Relaxed structures from a DFT study of Si substituting for Al at the coincidence interface of Al-terminated θ-CuAl2(001) with two sheets of graphene

They can include metastable forms and reference structures, such as a clean host or a free molecule. Learned potentials proposed many of the starting structures, and made any amorphous part.

A periodic cell (Al59C80Cu30Si), relaxed in r2SCAN+rVV10 with the first 58 atoms held:
170
Lattice="5.9905 5.9905 0 -11.981 5.9905 0 -0.4196 -0.4196 19.7198" pbc="T T T"
C -1.664 1.918 14.944
C -3.055 2.309 14.935
C 0.729 2.502 14.941
C -0.66 2.914 14.92
C -5.859 3.106 14.927
C -7.25 3.51 14.918
C -1.061 4.307 14.917
C -2.451 4.716 14.936
C -7.655 4.902 14.927
C -9.041 5.315 14.938
C -0.06 5.302 14.94
C -5.254 5.507 14.93
C 3.722 5.499 14.941
C 2.335 5.91 14.925
C -2.864 6.102 14.932
C -4.254 6.506 14.918
C -9.45 6.704 14.92
C -10.842 7.105 14.925
C 1.934 7.302 14.92
C -8.452 7.706 14.935
C 0.545 7.71 14.938
C -4.659 7.897 14.932
C -6.044 8.309 14.936
C -2.257 8.504 14.942
C -8.843 9.097 14.944
C -6.454 9.7 14.917
C -7.846 10.1 14.92
C -5.459 10.701 14.94
C -1.261 0.516 14.996
C 1.737 3.51 14.996
C -3.456 3.708 14.985
C -4.858 4.113 14.963
C 1.332 4.911 14.953
C -6.648 5.902 14.963
C -11.84 6.102 14.953
C -0.46 6.701 14.998
C -1.862 7.109 14.981
C -7.053 7.305 14.985
C -3.652 8.898 14.981
C -4.059 10.301 14.998
Cu -1.098 0.675 17.244
Cu 1.895 3.673 17.244
Cu -3.961 3.789 17.232
Cu -6.971 6.799 17.232
Cu -0.973 6.787 17.231
Cu -3.974 9.788 17.231
Al -3.086 1.701 18.49
Al -6.033 2.825 18.484
Al -0.11 2.755 18.494
Al -7.935 4.728 18.484
Al -1.942 4.727 18.487
Al 3.975 4.66 18.494
Al -10.982 5.792 18.486
Al -4.933 5.828 18.483
Al 1.022 5.769 18.486
Al -9.06 7.675 18.49
Al -3.03 7.73 18.478
Al -6.034 8.819 18.487
Al 1.431 2.114 1.115
Al -1.546 3.216 1.102
Al -5.629 5.134 1.087
Al 0.342 5.12 1.112
Al -8.634 6.233 1.094
Al -2.636 6.229 1.101
Al 3.33 6.204 1.112
Al -4.533 8.127 1.095
Al 1.458 8.125 1.101
Al -7.545 9.216 1.097
Al -1.532 9.226 1.106
Al -5.646 11.109 1.108
Cu -0.61 1.173 2.305
Cu -3.585 4.178 2.29
Cu 2.386 4.165 2.305
Cu -6.585 7.178 2.277
Cu -0.589 7.171 2.295
Cu -3.591 10.173 2.281
Al -2.636 2.137 3.472
Al -5.627 3.219 3.472
Al 0.362 3.201 3.504
Al -7.55 5.145 3.459
Al -1.555 5.14 3.474
Al 4.416 5.14 3.501
Al -10.556 6.209 3.476
Al -4.557 6.21 3.462
Al 1.438 6.206 3.474
Al -8.622 8.138 3.475
Al -2.627 8.14 3.463
Al -5.631 9.213 3.459
Cu -0.601 1.183 4.711
Cu -3.6 4.181 4.687
Cu 2.387 4.174 4.711
Cu -6.589 7.183 4.666
Cu -0.603 7.181 4.692
Cu -3.6 10.169 4.671
Al -1.572 3.221 5.83
Al -5.655 5.133 5.829
Al 0.353 5.155 5.837
Al -8.635 6.226 5.814
Al -2.665 6.241 5.823
Al -4.549 8.126 5.827
Al -1.552 9.231 5.838
Al -4.546 2.136 5.851
Al 1.457 2.12 5.884
Al 3.343 6.221 5.868
Al -7.55 9.232 5.856
Al -5.653 11.13 5.862
Cu -3.603 4.179 7.138
Cu -6.58 7.181 7.104
Cu -0.605 7.183 7.147
Cu -3.601 10.158 7.109
Cu -0.576 1.227 7.202
Cu 2.35 4.159 7.201
Si 0.173 3.402 7.869
Al -2.701 2.109 8.099
Al -5.727 3.318 8.066
Al 4.471 5.097 8.116
Al -7.566 5.16 8.106
Al -1.574 5.15 8.085
Al -10.457 6.221 8.107
Al -4.528 6.251 8.082
Al 1.477 6.287 8.099
Al -8.623 8.064 8.111
Al -2.698 8.089 8.077
Al -5.667 9.242 8.095
C -1.196 0.665 11.604
C -2.588 1.067 11.602
C 1.199 1.265 11.596
C -0.193 1.668 11.596
C 2.202 2.268 11.599
C -2.993 2.461 11.591
C -4.387 2.866 11.594
C -0.596 3.06 11.59
C -1.989 3.464 11.586
C -7.186 3.659 11.615
C 1.799 3.66 11.599
C -8.579 4.063 11.609
C 0.407 4.063 11.591
C -4.791 4.259 11.606
C 4.195 4.259 11.603
C -6.183 4.663 11.618
C 2.803 4.662 11.601
C -2.395 4.857 11.584
C -3.788 5.262 11.6
C 5.199 5.262 11.605
C -8.983 5.456 11.6
C 0.003 5.455 11.586
C -10.377 5.861 11.594
C -1.39 5.861 11.584
C -6.587 6.055 11.612
C 2.4 6.055 11.599
C -7.98 6.459 11.601
C 1.006 6.46 11.588
C -4.191 6.655 11.608
C -5.584 7.058 11.607
C -1.795 7.255 11.601
C -3.188 7.658 11.611
C -8.385 7.853 11.597
C 0.601 7.853 11.592
C -0.792 8.258 11.603
C -5.989 8.451 11.599
C -7.382 8.856 11.6
C -3.591 9.051 11.609
C -4.985 9.456 11.6
C -5.39 10.848 11.601
Cu -1.042 0.733 19.623
Cu 1.95 3.73 19.624
Cu -3.997 3.766 19.608
Cu -6.996 6.764 19.602
Cu -1.004 6.762 19.613
Cu -3.997 9.757 19.607

A periodic cell (Al59C80Cu30Si), relaxed in r2SCAN+rVV10 with the first 58 atoms held:
170
Lattice="5.9905 5.9905 0 -11.981 5.9905 0 -0.4196 -0.4196 19.7198" pbc="T T T"
C -1.664 1.918 14.944
C -3.055 2.309 14.935
C 0.729 2.502 14.941
C -0.66 2.914 14.92
C -5.859 3.106 14.927
C -7.25 3.51 14.918
C -1.061 4.307 14.917
C -2.451 4.716 14.936
C -7.655 4.902 14.927
C -9.041 5.315 14.938
C -0.06 5.302 14.94
C -5.254 5.507 14.93
C 3.722 5.499 14.941
C 2.335 5.91 14.925
C -2.864 6.102 14.932
C -4.254 6.506 14.918
C -9.45 6.704 14.92
C -10.842 7.105 14.925
C 1.934 7.302 14.92
C -8.452 7.706 14.935
C 0.545 7.71 14.938
C -4.659 7.897 14.932
C -6.044 8.309 14.936
C -2.257 8.504 14.942
C -8.843 9.097 14.944
C -6.454 9.7 14.917
C -7.846 10.1 14.92
C -5.459 10.701 14.94
C -1.261 0.516 14.996
C 1.737 3.51 14.996
C -3.456 3.708 14.985
C -4.858 4.113 14.963
C 1.332 4.911 14.953
C -6.648 5.902 14.963
C -11.84 6.102 14.953
C -0.46 6.701 14.998
C -1.862 7.109 14.981
C -7.053 7.305 14.985
C -3.652 8.898 14.981
C -4.059 10.301 14.998
Cu -1.098 0.675 17.244
Cu 1.895 3.673 17.244
Cu -3.961 3.789 17.232
Cu -6.971 6.799 17.232
Cu -0.973 6.787 17.231
Cu -3.974 9.788 17.231
Al -3.086 1.701 18.49
Al -6.033 2.825 18.484
Al -0.11 2.755 18.494
Al -7.935 4.728 18.484
Al -1.942 4.727 18.487
Al 3.975 4.66 18.494
Al -10.982 5.792 18.486
Al -4.933 5.828 18.483
Al 1.022 5.769 18.486
Al -9.06 7.675 18.49
Al -3.03 7.73 18.478
Al -6.034 8.819 18.487
Al 1.437 2.11 1.118
Al -1.54 3.213 1.091
Al -5.629 5.134 1.086
Al 0.344 5.117 1.1
Al -8.628 6.229 1.104
Al -2.64 6.233 1.094
Al 3.329 6.205 1.117
Al -4.531 8.127 1.1
Al 1.457 8.126 1.085
Al -7.54 9.211 1.101
Al -1.531 9.225 1.104
Al -5.641 11.102 1.11
Cu -0.607 1.161 2.308
Cu -3.584 4.182 2.274
Cu 2.399 4.162 2.309
Cu -6.58 7.172 2.29
Cu -0.593 7.172 2.278
Cu -3.585 10.169 2.294
Al -2.626 2.147 3.442
Al 1.433 6.2 3.441
Al -5.608 3.202 3.463
Al 0.373 3.191 3.494
Al -7.54 5.137 3.475
Al -1.548 5.134 3.457
Al 4.435 5.123 3.503
Al -10.549 6.2 3.49
Al -4.543 6.199 3.466
Al -8.613 8.131 3.489
Al -2.615 8.129 3.469
Al -5.607 9.191 3.483
Cu -0.631 1.153 4.711
Cu -3.578 4.15 4.67
Cu 2.419 4.204 4.709
Cu -6.57 7.153 4.69
Cu -0.567 7.162 4.673
Cu -3.568 10.152 4.694
Al -4.456 2.048 5.803
Al 1.464 2.114 5.846
Al -1.523 3.236 5.832
Al -5.625 5.104 5.831
Al 0.339 5.11 5.835
Al -2.624 6.204 5.818
Al -1.52 9.203 5.84
Al -8.616 6.207 5.858
Si 3.361 6.206 5.884
Al -4.52 8.102 5.858
Al -7.5 9.187 5.851
Al -5.605 11.083 5.855
Cu -0.593 1.172 7.138
Cu -3.567 4.129 7.104
Cu 2.413 4.179 7.134
Cu -0.552 7.15 7.11
Cu -6.561 7.151 7.154
Cu -3.567 10.141 7.159
Al -2.642 2.094 8.119
Al -5.624 3.215 8.06
Al 0.304 3.28 8.074
Al -7.459 5.055 8.09
Al -1.542 5.123 8.104
Al 4.463 5.113 8.087
Al -10.484 6.239 8.094
Al -4.474 6.203 8.08
Al 1.484 6.222 8.123
Al -2.639 8.046 8.078
Al -8.651 8.084 8.092
Al -5.673 9.254 8.101
C -1.166 0.652 11.621
C -2.558 1.055 11.617
C 1.229 1.252 11.614
C -0.163 1.656 11.618
C 2.232 2.255 11.616
C -2.963 2.449 11.607
C -4.357 2.854 11.605
C -0.567 3.048 11.615
C -1.96 3.452 11.609
C -7.157 3.648 11.622
C 1.829 3.648 11.62
C -8.549 4.052 11.616
C 0.436 4.052 11.617
C -4.761 4.247 11.615
C 4.225 4.246 11.616
C -6.154 4.651 11.623
C 2.833 4.651 11.618
C -2.365 4.845 11.604
C 5.229 5.25 11.618
C -3.758 5.25 11.612
C -8.953 5.444 11.607
C 0.032 5.444 11.61
C -10.347 5.849 11.606
C -1.361 5.849 11.605
C -6.557 6.043 11.617
C 2.429 6.043 11.615
C -7.95 6.447 11.608
C 1.036 6.447 11.605
C -4.162 6.643 11.618
C -5.554 7.047 11.614
C -1.766 7.243 11.615
C -3.158 7.646 11.621
C -8.355 7.841 11.608
C 0.63 7.841 11.605
C -0.762 8.246 11.614
C -5.959 8.44 11.607
C -7.352 8.845 11.61
C -3.562 9.039 11.616
C -4.955 9.444 11.607
C -5.36 10.836 11.611
Cu -1.041 0.728 19.625
Cu 1.954 3.73 19.626
Cu -3.995 3.768 19.6
Cu -6.995 6.762 19.608
Cu -1.007 6.761 19.604
Cu -3.996 9.756 19.613

A periodic cell (Al59C80Cu30Si), relaxed in r2SCAN+rVV10 with the first 58 atoms held:
170
Lattice="5.9905 5.9905 0 -11.981 5.9905 0 -0.4196 -0.4196 19.7198" pbc="T T T"
C -1.664 1.918 14.944
C -3.055 2.309 14.935
C 0.729 2.502 14.941
C -0.66 2.914 14.92
C -5.859 3.106 14.927
C -7.25 3.51 14.918
C -1.061 4.307 14.917
C -2.451 4.716 14.936
C -7.655 4.902 14.927
C -9.041 5.315 14.938
C -0.06 5.302 14.94
C -5.254 5.507 14.93
C 3.722 5.499 14.941
C 2.335 5.91 14.925
C -2.864 6.102 14.932
C -4.254 6.506 14.918
C -9.45 6.704 14.92
C -10.842 7.105 14.925
C 1.934 7.302 14.92
C -8.452 7.706 14.935
C 0.545 7.71 14.938
C -4.659 7.897 14.932
C -6.044 8.309 14.936
C -2.257 8.504 14.942
C -8.843 9.097 14.944
C -6.454 9.7 14.917
C -7.846 10.1 14.92
C -5.459 10.701 14.94
C -1.261 0.516 14.996
C 1.737 3.51 14.996
C -3.456 3.708 14.985
C -4.858 4.113 14.963
C 1.332 4.911 14.953
C -6.648 5.902 14.963
C -11.84 6.102 14.953
C -0.46 6.701 14.998
C -1.862 7.109 14.981
C -7.053 7.305 14.985
C -3.652 8.898 14.981
C -4.059 10.301 14.998
Cu -1.098 0.675 17.244
Cu 1.895 3.673 17.244
Cu -3.961 3.789 17.232
Cu -6.971 6.799 17.232
Cu -0.973 6.787 17.231
Cu -3.974 9.788 17.231
Al -3.086 1.701 18.49
Al -6.033 2.825 18.484
Al -0.11 2.755 18.494
Al -7.935 4.728 18.484
Al -1.942 4.727 18.487
Al 3.975 4.66 18.494
Al -10.982 5.792 18.486
Al -4.933 5.828 18.483
Al 1.022 5.769 18.486
Al -9.06 7.675 18.49
Al -3.03 7.73 18.478
Al -6.034 8.819 18.487
Al 1.437 2.109 1.112
Al -1.545 3.212 1.097
Al -5.633 5.136 1.087
Al 0.344 5.115 1.108
Al -8.628 6.23 1.1
Al -2.639 6.231 1.095
Al 3.334 6.198 1.119
Al -4.534 8.128 1.105
Al 1.462 8.119 1.096
Al -7.546 9.209 1.105
Al -1.534 9.225 1.104
Al -5.644 11.104 1.11
Cu -0.603 1.166 2.306
Cu -3.589 4.176 2.278
Cu 2.393 4.156 2.308
Cu -6.587 7.177 2.293
Cu -0.59 7.168 2.281
Cu -3.589 10.174 2.294
Al -2.635 2.134 3.469
Al -5.62 3.204 3.46
Al 0.362 3.203 3.484
Al -7.542 5.14 3.465
Al -1.561 5.135 3.46
Al 4.42 5.13 3.5
Al -10.542 6.21 3.479
Al -4.562 6.206 3.466
Al 1.437 6.19 3.478
Al -8.617 8.131 3.499
Al -2.631 8.128 3.458
Al -5.623 9.201 3.483
Cu -0.608 1.172 4.706
Cu -3.596 4.167 4.665
Cu 2.396 4.162 4.719
Cu -6.591 7.167 4.7
Cu -0.602 7.16 4.668
Cu -3.586 10.152 4.689
Al -4.531 2.097 5.814
Al -1.556 3.233 5.838
Al -5.65 5.114 5.824
Al 0.344 5.111 5.84
Al -8.626 6.186 5.841
Al -2.669 6.223 5.814
Al -1.527 9.2 5.83
Al -5.644 11.095 5.826
Al 1.41 2.136 5.862
Al 3.352 6.185 5.89
Al -4.563 8.117 5.857
Al -7.531 9.213 5.886
Cu -3.608 4.175 7.099
Cu -0.598 7.153 7.103
Cu -3.562 10.156 7.141
Cu -0.605 1.199 7.17
Cu 2.418 4.111 7.218
Cu -6.65 7.178 7.189
Si -8.821 7.922 7.871
Al -2.721 2.098 8.08
Al -5.582 3.154 8.12
Al 0.208 3.35 8.076
Al -7.415 4.987 8.06
Al 4.537 5.085 8.119
Al -1.622 5.183 8.13
Al -10.561 6.173 8.104
Al -4.553 6.233 8.087
Al 1.46 6.214 8.105
Al -2.684 8.046 8.064
Al -5.609 9.231 8.135
C -1.277 0.623 11.607
C -2.669 1.026 11.608
C 1.119 1.223 11.59
C -0.274 1.626 11.6
C 2.123 2.225 11.593
C -3.074 2.419 11.602
C -4.468 2.824 11.602
C -0.678 3.018 11.602
C -2.07 3.423 11.601
C -7.267 3.618 11.615
C 1.719 3.618 11.601
C -8.659 4.022 11.606
C 0.326 4.022 11.603
C -4.872 4.217 11.611
C 4.114 4.216 11.599
C -6.264 4.621 11.617
C 2.722 4.621 11.603
C -2.475 4.815 11.599
C -3.869 5.221 11.607
C 5.118 5.22 11.603
C -9.063 5.415 11.591
C -0.078 5.414 11.603
C -10.457 5.819 11.585
C -1.471 5.819 11.599
C -6.668 6.014 11.607
C 2.319 6.013 11.605
C -8.061 6.418 11.592
C 0.925 6.418 11.599
C -4.272 6.613 11.612
C -5.665 7.017 11.605
C -1.876 7.213 11.61
C -3.269 7.617 11.615
C -8.466 7.811 11.59
C 0.52 7.811 11.601
C -0.873 8.216 11.61
C -6.07 8.409 11.595
C -7.463 8.814 11.594
C -3.672 9.009 11.608
C -5.066 9.414 11.596
C -5.471 10.806 11.598
Cu -1.04 0.73 19.622
Cu 1.952 3.729 19.625
Cu -3.998 3.766 19.604
Cu -6.994 6.764 19.608
Cu -1.004 6.762 19.608
Cu -3.998 9.756 19.613

A periodic cell (Al59C80Cu30Si), relaxed in r2SCAN+rVV10 with the first 58 atoms held:
170
Lattice="5.9905 5.9905 0 -11.981 5.9905 0 -0.4196 -0.4196 19.7198" pbc="T T T"
C -1.664 1.918 14.944
C -3.055 2.309 14.935
C 0.729 2.502 14.941
C -0.66 2.914 14.92
C -5.859 3.106 14.927
C -7.25 3.51 14.918
C -1.061 4.307 14.917
C -2.451 4.716 14.936
C -7.655 4.902 14.927
C -9.041 5.315 14.938
C -0.06 5.302 14.94
C -5.254 5.507 14.93
C 3.722 5.499 14.941
C 2.335 5.91 14.925
C -2.864 6.102 14.932
C -4.254 6.506 14.918
C -9.45 6.704 14.92
C -10.842 7.105 14.925
C 1.934 7.302 14.92
C -8.452 7.706 14.935
C 0.545 7.71 14.938
C -4.659 7.897 14.932
C -6.044 8.309 14.936
C -2.257 8.504 14.942
C -8.843 9.097 14.944
C -6.454 9.7 14.917
C -7.846 10.1 14.92
C -5.459 10.701 14.94
C -1.261 0.516 14.996
C 1.737 3.51 14.996
C -3.456 3.708 14.985
C -4.858 4.113 14.963
C 1.332 4.911 14.953
C -6.648 5.902 14.963
C -11.84 6.102 14.953
C -0.46 6.701 14.998
C -1.862 7.109 14.981
C -7.053 7.305 14.985
C -3.652 8.898 14.981
C -4.059 10.301 14.998
Cu -1.098 0.675 17.244
Cu 1.895 3.673 17.244
Cu -3.961 3.789 17.232
Cu -6.971 6.799 17.232
Cu -0.973 6.787 17.231
Cu -3.974 9.788 17.231
Al -3.086 1.701 18.49
Al -6.033 2.825 18.484
Al -0.11 2.755 18.494
Al -7.935 4.728 18.484
Al -1.942 4.727 18.487
Al 3.975 4.66 18.494
Al -10.982 5.792 18.486
Al -4.933 5.828 18.483
Al 1.022 5.769 18.486
Al -9.06 7.675 18.49
Al -3.03 7.73 18.478
Al -6.034 8.819 18.487
Al 1.436 2.11 1.111
Al -1.546 3.215 1.1
Al -5.631 5.138 1.088
Al 0.342 5.12 1.108
Al -8.626 6.226 1.101
Al -2.642 6.236 1.096
Al 3.328 6.206 1.111
Al -4.535 8.13 1.103
Al 1.455 8.127 1.096
Al -7.543 9.213 1.102
Al -1.535 9.229 1.104
Al -5.643 11.104 1.111
Cu -0.608 1.168 2.303
Cu -3.59 4.181 2.279
Cu 2.391 4.163 2.303
Cu -6.584 7.177 2.292
Cu -0.593 7.177 2.282
Cu -3.59 10.173 2.296
Al -2.633 2.147 3.472
Al -5.628 3.222 3.461
Al 0.354 3.21 3.485
Al -7.553 5.148 3.487
Al -1.558 5.145 3.464
Al 4.423 5.133 3.485
Al -10.546 6.21 3.472
Al -4.558 6.212 3.465
Al 1.43 6.205 3.473
Al -8.624 8.127 3.471
Al -2.627 8.143 3.469
Al -5.62 9.204 3.489
Cu -0.606 1.186 4.703
Cu -3.6 4.181 4.67
Cu 2.384 4.178 4.702
Cu -6.588 7.181 4.694
Cu -0.6 7.184 4.673
Cu -3.598 10.168 4.699
Al -4.546 2.135 5.835
Al -1.553 3.24 5.844
Al -5.657 5.144 5.846
Al 0.334 5.138 5.847
Al -8.64 6.229 5.846
Al -2.642 6.222 5.817
Al 3.326 6.238 5.84
Al -7.564 9.216 5.829
Al -5.635 11.143 5.834
Al 1.437 2.138 5.87
Al -4.529 8.108 5.865
Al -1.56 9.235 5.854
Cu -3.605 4.167 7.108
Cu -0.588 7.187 7.114
Cu -0.599 1.192 7.165
Cu 2.389 4.179 7.163
Cu -6.566 7.22 7.174
Cu -3.638 10.142 7.18
Si -5.803 9.38 7.859
Al -2.692 2.108 8.093
Al -5.692 3.285 8.077
Al 0.248 3.332 8.079
Al -7.538 5.132 8.113
Al 4.436 5.135 8.089
Al -1.59 5.172 8.122
Al -4.487 6.216 8.097
Al -10.493 6.265 8.1
Al 1.467 6.262 8.099
Al -8.683 8.084 8.095
Al -2.65 8.053 8.093
C -1.271 0.561 11.601
C -2.664 0.964 11.605
C 1.124 1.161 11.599
C -0.268 1.565 11.603
C 2.127 2.164 11.602
C -3.068 2.357 11.601
C -4.462 2.763 11.603
C -0.672 2.957 11.606
C -2.065 3.361 11.602
C -7.262 3.557 11.618
C 1.724 3.556 11.607
C -8.654 3.96 11.608
C 0.331 3.961 11.608
C -4.867 4.156 11.612
C 4.12 4.155 11.591
C -6.259 4.56 11.62
C 2.727 4.559 11.601
C -2.47 4.754 11.6
C -3.863 5.159 11.607
C 5.124 5.159 11.59
C -9.058 5.353 11.597
C -0.073 5.353 11.605
C -10.452 5.758 11.589
C -1.466 5.758 11.601
C -6.663 5.952 11.609
C 2.324 5.952 11.602
C -8.055 6.356 11.599
C 0.93 6.356 11.599
C -4.267 6.552 11.61
C -5.659 6.956 11.602
C -1.871 7.152 11.611
C -3.263 7.555 11.614
C -8.46 7.75 11.594
C 0.525 7.75 11.602
C -0.868 8.155 11.611
C -6.063 8.348 11.59
C -7.456 8.753 11.588
C -3.668 8.947 11.605
C -5.06 9.352 11.59
C -5.464 10.744 11.588
Cu -1.041 0.73 19.623
Cu 1.951 3.729 19.623
Cu -3.998 3.768 19.604
Cu -6.995 6.765 19.608
Cu -1.006 6.763 19.608
Cu -3.998 9.756 19.613

A periodic cell (Al59C80Cu30Si), relaxed in r2SCAN+rVV10 with the first 58 atoms held:
170
Lattice="5.9905 5.9905 0 -11.981 5.9905 0 -0.4196 -0.4196 19.7198" pbc="T T T"
C -1.664 1.918 14.944
C -3.055 2.309 14.935
C 0.729 2.502 14.941
C -0.66 2.914 14.92
C -5.859 3.106 14.927
C -7.25 3.51 14.918
C -1.061 4.307 14.917
C -2.451 4.716 14.936
C -7.655 4.902 14.927
C -9.041 5.315 14.938
C -0.06 5.302 14.94
C -5.254 5.507 14.93
C 3.722 5.499 14.941
C 2.335 5.91 14.925
C -2.864 6.102 14.932
C -4.254 6.506 14.918
C -9.45 6.704 14.92
C -10.842 7.105 14.925
C 1.934 7.302 14.92
C -8.452 7.706 14.935
C 0.545 7.71 14.938
C -4.659 7.897 14.932
C -6.044 8.309 14.936
C -2.257 8.504 14.942
C -8.843 9.097 14.944
C -6.454 9.7 14.917
C -7.846 10.1 14.92
C -5.459 10.701 14.94
C -1.261 0.516 14.996
C 1.737 3.51 14.996
C -3.456 3.708 14.985
C -4.858 4.113 14.963
C 1.332 4.911 14.953
C -6.648 5.902 14.963
C -11.84 6.102 14.953
C -0.46 6.701 14.998
C -1.862 7.109 14.981
C -7.053 7.305 14.985
C -3.652 8.898 14.981
C -4.059 10.301 14.998
Cu -1.098 0.675 17.244
Cu 1.895 3.673 17.244
Cu -3.961 3.789 17.232
Cu -6.971 6.799 17.232
Cu -0.973 6.787 17.231
Cu -3.974 9.788 17.231
Al -3.086 1.701 18.49
Al -6.033 2.825 18.484
Al -0.11 2.755 18.494
Al -7.935 4.728 18.484
Al -1.942 4.727 18.487
Al 3.975 4.66 18.494
Al -10.982 5.792 18.486
Al -4.933 5.828 18.483
Al 1.022 5.769 18.486
Al -9.06 7.675 18.49
Al -3.03 7.73 18.478
Al -6.034 8.819 18.487
Al 1.438 2.106 1.108
Al -1.548 3.215 1.098
Al -5.631 5.133 1.088
Al 0.338 5.122 1.108
Al -8.625 6.223 1.104
Al -2.636 6.232 1.1
Al 3.325 6.207 1.107
Al -4.529 8.126 1.099
Al 1.454 8.127 1.104
Al -7.544 9.211 1.096
Al -1.536 9.222 1.11
Al -5.642 11.101 1.107
Cu -0.609 1.167 2.292
Cu -3.588 4.182 2.29
Cu 2.386 4.162 2.293
Cu -6.579 7.172 2.288
Cu -0.595 7.176 2.295
Cu -3.585 10.166 2.295
Al -2.638 2.136 3.469
Al -5.621 3.209 3.48
Al 0.361 3.194 3.478
Al -7.55 5.14 3.479
Al -1.55 5.138 3.466
Al 4.413 5.133 3.477
Al -10.551 6.196 3.478
Al -4.547 6.214 3.465
Al 1.426 6.202 3.478
Al -8.626 8.126 3.469
Al -2.624 8.137 3.486
Al -5.625 9.21 3.463
Cu -0.607 1.166 4.686
Cu -3.589 4.166 4.685
Cu 2.386 4.164 4.686
Cu -6.596 7.173 4.682
Cu -0.603 7.171 4.701
Cu -3.59 10.158 4.699
Al 1.451 2.102 5.838
Al -1.534 3.211 5.841
Al -5.65 5.113 5.81
Al 0.336 5.122 5.843
Al -2.635 6.186 5.835
Al 3.319 6.221 5.839
Al -4.574 8.125 5.83
Al -7.548 9.226 5.839
Al -5.641 11.1 5.843
Al -4.563 2.13 5.861
Al -8.633 6.198 5.859
Al -1.539 9.22 5.874
Cu -0.595 1.165 7.133
Cu -3.573 4.169 7.137
Cu 2.384 4.177 7.131
Cu -6.595 7.188 7.134
Cu -0.662 7.19 7.188
Cu -3.572 10.101 7.183
Si -2.839 7.929 7.853
Al -2.691 2.065 8.082
Al 0.37 3.197 8.116
Al -5.643 3.277 8.111
Al -1.461 5.021 8.077
Al -7.483 5.122 8.111
Al 4.421 5.138 8.113
Al -10.502 6.2 8.106
Al -4.579 6.184 8.083
Al 1.429 6.246 8.108
Al -8.698 8.075 8.08
Al -5.738 9.294 8.076
C -1.192 0.528 11.617
C -2.585 0.931 11.613
C -0.189 1.531 11.614
C -2.989 2.324 11.603
C -4.383 2.729 11.601
C -0.593 2.924 11.61
C -1.986 3.328 11.601
C -7.183 3.523 11.609
C 1.803 3.523 11.616
C -8.575 3.927 11.601
C 0.41 3.928 11.611
C -4.788 4.122 11.607
C -6.18 4.526 11.615
C 2.806 4.526 11.614
C -2.391 4.721 11.592
C -3.784 5.125 11.596
C -8.98 5.32 11.598
C 0.006 5.32 11.603
C -10.373 5.725 11.6
C -1.387 5.725 11.591
C -6.584 5.919 11.606
C 2.403 5.919 11.61
C -7.977 6.323 11.6
C 1.009 6.323 11.599
C -4.187 6.519 11.593
C -5.581 6.922 11.595
C -10.778 7.119 11.611
C -1.792 7.118 11.596
C -3.184 7.522 11.596
C -8.382 7.717 11.603
C 0.604 7.717 11.599
C -9.775 8.121 11.614
C -0.789 8.121 11.601
C -5.985 8.315 11.592
C -7.378 8.72 11.602
C -3.588 8.914 11.595
C -4.981 9.319 11.591
C -7.782 10.113 11.611
C -5.386 10.712 11.603
C -6.779 11.116 11.612
Cu -1.041 0.73 19.619
Cu 1.95 3.729 19.619
Cu -3.998 3.767 19.608
Cu -6.994 6.763 19.606
Cu -1.005 6.764 19.613
Cu -3.997 9.755 19.613
